Relaxed structures: Fm-3m Ag(111) on P-3m1 SrMg2Bi2(0001)

3 cells of Ag(111) on 1 of SrMg2Bi2(0001), with [11-2] along [11-20]; the film is strained by −4.1% and −4.1% in the plane and +3.4% along its normal. The learned potential PET-MAD placed the film on the substrate, for up to three pairs of terminations. DFT then relaxed up to 6 Å on each side of the interface, with the rest of the substrate held and the rest of the film rigid, and the same atoms of each slab alone.

The interface (Ag15Bi6Mg6Sr3), relaxed in r2SCAN+rVV10:
30
Lattice="4.7958 0 0 -2.3979 4.1533 0 0 0 48" pbc="T T F"
Mg 2.395 1.388 7.27
Bi 0 2.771 7.842
Sr 0.004 0.002 9.971
Bi 2.398 1.384 12
Mg 0 2.769 12.961
Mg 2.398 1.384 14.951
Bi 0 2.769 15.912
Sr 0 0 17.926
Bi 2.398 1.384 19.939
Mg 0 2.769 20.9
Mg 2.398 1.384 22.89
Bi 0 2.769 23.851
Sr 2.391 4.146 25.845
Bi 2.386 1.365 27.891
Mg -0.008 2.739 28.696
Ag 2.754 2.606 30.835
Ag 0.367 1.228 31.067
Ag 0.36 4.003 31.096
Ag -0.438 2.625 33.438
Ag 1.987 3.996 33.432
Ag 1.981 1.246 33.471
Ag 3.588 1.26 35.869
Ag 1.19 2.644 35.869
Ag -1.208 4.029 35.869
Ag 0.393 1.257 38.293
Ag 2.79 2.641 38.293
Ag 0.393 4.026 38.293
Ag 1.99 1.258 40.747
Ag -0.408 2.642 40.747
Ag 1.99 4.026 40.747

The strained slab of Fm-3m Ag(111) alone (Ag15), relaxed in r2SCAN+rVV10:
15
Lattice="4.7958 0 0 -2.3979 4.1533 0 0 0 23.04" pbc="T T F"
Ag 0.367 1.229 6.641
Ag 2.765 2.614 6.641
Ag 0.367 3.998 6.641
Ag 1.967 1.229 9.096
Ag -0.431 2.613 9.096
Ag 1.967 3.998 9.096
Ag 3.566 1.23 11.52
Ag 1.168 2.614 11.52
Ag -1.23 3.998 11.52
Ag 0.371 1.226 13.944
Ag 2.769 2.611 13.944
Ag 0.371 3.995 13.944
Ag 1.969 1.227 16.398
Ag -0.429 2.611 16.398
Ag 1.969 3.996 16.398
